Relaxed structures: Im-3m Ta(110) on I4/mmm WSi2(001)

12 cells of Ta(110) on 9 of WSi2(001), with [3-3-1] along [120]; the film is strained by +0.9% and −0.5% in the plane and −0.1% along its normal. The learned potential PET-MAD placed the film on the substrate, for up to three pairs of terminations. DFT then relaxed up to 6 Å on each side of the interface, with the rest of the substrate held and the rest of the film rigid, and the same atoms of each slab alone.

The interface (Si54Ta60W27), relaxed in r2SCAN+rVV10:
141
Lattice="3.2036 6.4072 0 -12.8144 3.2036 0 0 0 34.56" pbc="T T F"
Si -4.8 1.6 6.528
Si -1.596 1.6 6.528
Si -11.207 4.804 6.528
Si -8.003 4.804 6.528
Si -4.8 4.804 6.528
Si -1.596 4.804 6.528
Si 1.607 4.804 6.528
Si -8.003 8.007 6.528
Si -4.8 8.007 6.528
W -12.812 3.203 7.805
W -9.608 3.203 7.805
W -6.405 3.203 7.805
W -3.201 3.203 7.805
W 0.003 3.203 7.805
W -9.608 6.406 7.805
W -6.405 6.406 7.805
W -3.201 6.407 7.805
W 0.003 6.407 7.805
Si -4.802 1.6 9.055
Si -1.598 1.6 9.055
Si -11.209 4.804 9.055
Si -8.005 4.804 9.055
Si -4.802 4.804 9.055
Si -1.598 4.804 9.055
Si 1.605 4.804 9.055
Si -8.005 8.007 9.055
Si -4.802 8.007 9.055
Si -12.813 3.203 10.36
Si -9.61 3.203 10.36
Si -6.406 3.203 10.36
Si -3.202 3.203 10.36
Si 0.001 3.203 10.36
Si -9.61 6.406 10.36
Si -6.406 6.406 10.36
Si -3.202 6.406 10.36
Si 0.001 6.406 10.36
W -4.805 1.602 11.65
W -1.602 1.602 11.65
W -11.213 4.805 11.65
W -8.009 4.805 11.65
W -4.805 4.805 11.65
W -1.602 4.805 11.65
W 1.602 4.805 11.65
W -8.009 8.009 11.65
W -4.805 8.009 11.65
Si -9.623 3.198 12.903
Si -6.402 3.206 12.876
Si -6.418 6.415 12.916
Si -3.199 6.406 12.946
Si -12.802 3.212 12.969
Si -3.202 3.2 12.955
Si -0.009 3.205 12.974
Si -9.611 6.42 12.957
Si 0.017 6.405 12.968
Si -8.002 4.828 14.199
Si -4.772 4.817 14.241
Si -4.816 7.991 14.206
Si -4.791 1.556 14.264
Si -1.593 1.593 14.325
Si -11.203 4.849 14.285
Si -1.589 4.815 14.319
Si 1.614 4.811 14.315
Si -8.041 8.021 14.329
W -9.579 3.226 15.418
W -6.382 3.191 15.363
W -6.395 6.392 15.494
W 0.004 0.046 15.58
W -3.228 3.212 15.551
W -9.556 6.384 15.607
W -3.28 6.429 15.634
W 0.02 3.221 15.652
W -0.026 6.417 15.702
Si -7.921 4.581 16.705
Si -4.9 1.809 16.782
Si -11.083 4.621 16.817
Si -5.165 4.742 16.818
Si -1.793 4.818 16.821
Si 1.731 4.783 16.788
Si -4.664 8.341 16.765
Si -1.569 1.662 16.866
Si -7.028 8.018 17.183
Ta -6.279 3.025 18.707
Ta -9.453 3.707 18.711
Ta 0.108 1.36 18.815
Ta -3.134 2.165 18.787
Ta -7.438 5.807 18.795
Ta -10.642 6.39 18.767
Ta -1.929 6.653 18.771
Ta -0.792 3.939 18.887
Ta -3.899 4.744 18.876
Ta 1.133 6.035 18.865
Ta -5.095 7.318 18.931
Ta -8.711 8.369 18.858
Ta -4.686 2.573 21.127
Ta -7.896 3.356 21.094
Ta -11.075 4.138 21.128
Ta -8.981 6.018 21.14
Ta -1.478 1.757 21.173
Ta 0.673 3.617 21.174
Ta -2.517 4.415 21.194
Ta -5.75 5.214 21.163
Ta -0.415 6.306 21.177
Ta -3.565 7.101 21.175
Ta -6.825 7.88 21.18
Ta -10.042 8.693 21.183
Ta 0.127 1.36 23.447
Ta -3.077 2.161 23.447
Ta -6.28 2.962 23.447
Ta -9.484 3.763 23.447
Ta -0.941 4.03 23.447
Ta -4.145 4.831 23.447
Ta -7.348 5.632 23.447
Ta 1.195 5.899 23.447
Ta -10.552 6.432 23.447
Ta -2.009 6.699 23.447
Ta -5.212 7.5 23.447
Ta -8.416 8.301 23.447
Ta -1.475 1.764 25.807
Ta -4.678 2.565 25.807
Ta -7.882 3.366 25.807
Ta 0.661 3.633 25.807
Ta -11.085 4.167 25.807
Ta -2.542 4.434 25.807
Ta -5.746 5.235 25.807
Ta -8.95 6.036 25.807
Ta -0.407 6.303 25.807
Ta -3.61 7.104 25.807
Ta -6.814 7.904 25.807
Ta -10.018 8.705 25.807
Ta 0.125 1.365 28.008
Ta -3.078 2.166 28.008
Ta -6.282 2.966 28.008
Ta -9.486 3.767 28.008
Ta -0.943 4.034 28.008
Ta -4.146 4.835 28.008
Ta -7.35 5.636 28.008
Ta 1.193 5.903 28.008
Ta -10.554 6.437 28.008
Ta -2.011 6.704 28.008
Ta -5.214 7.505 28.008
Ta -8.418 8.306 28.008

The strained slab of Im-3m Ta(110) alone (Ta60), relaxed in r2SCAN+rVV10:
60
Lattice="3.2036 6.4072 0 -12.8144 3.2036 0 0 0 22.4" pbc="T T F"
Ta 0.18 1.492 6.664
Ta -3.023 2.292 6.664
Ta -6.227 3.094 6.664
Ta -9.431 3.895 6.664
Ta -0.888 4.162 6.664
Ta -4.091 4.962 6.664
Ta -7.295 5.763 6.664
Ta 1.248 6.031 6.664
Ta -10.499 6.565 6.664
Ta -1.956 6.832 6.664
Ta -5.16 7.633 6.665
Ta -8.363 8.433 6.664
Ta -1.422 1.892 8.89
Ta -4.626 2.693 8.89
Ta -7.83 3.494 8.89
Ta 0.713 3.761 8.89
Ta -11.033 4.295 8.89
Ta -2.49 4.562 8.89
Ta -5.694 5.363 8.89
Ta -8.897 6.164 8.89
Ta -0.354 6.431 8.89
Ta -3.558 7.232 8.89
Ta -6.762 8.033 8.89
Ta -9.965 8.833 8.89
Ta 0.18 1.491 11.202
Ta -3.024 2.292 11.202
Ta -6.228 3.093 11.202
Ta -9.431 3.894 11.202
Ta -0.888 4.161 11.202
Ta -4.092 4.962 11.202
Ta -7.295 5.763 11.202
Ta 1.248 6.03 11.202
Ta -10.499 6.564 11.202
Ta -1.956 6.831 11.202
Ta -5.16 7.632 11.202
Ta -8.363 8.433 11.202
Ta -1.422 1.895 13.562
Ta -4.625 2.696 13.562
Ta -7.829 3.497 13.562
Ta 0.714 3.764 13.562
Ta -11.033 4.298 13.562
Ta -2.49 4.565 13.562
Ta -5.693 5.366 13.562
Ta -8.897 6.167 13.562
Ta -0.354 6.434 13.562
Ta -3.558 7.235 13.562
Ta -6.761 8.036 13.562
Ta -9.965 8.837 13.562
Ta 0.178 1.496 15.763
Ta -3.026 2.297 15.763
Ta -6.229 3.098 15.763
Ta -9.433 3.899 15.763
Ta -0.89 4.166 15.763
Ta -4.093 4.967 15.763
Ta -7.297 5.768 15.763
Ta 1.246 6.034 15.763
Ta -10.501 6.568 15.763
Ta -1.958 6.835 15.763
Ta -5.161 7.636 15.763
Ta -8.365 8.437 15.763
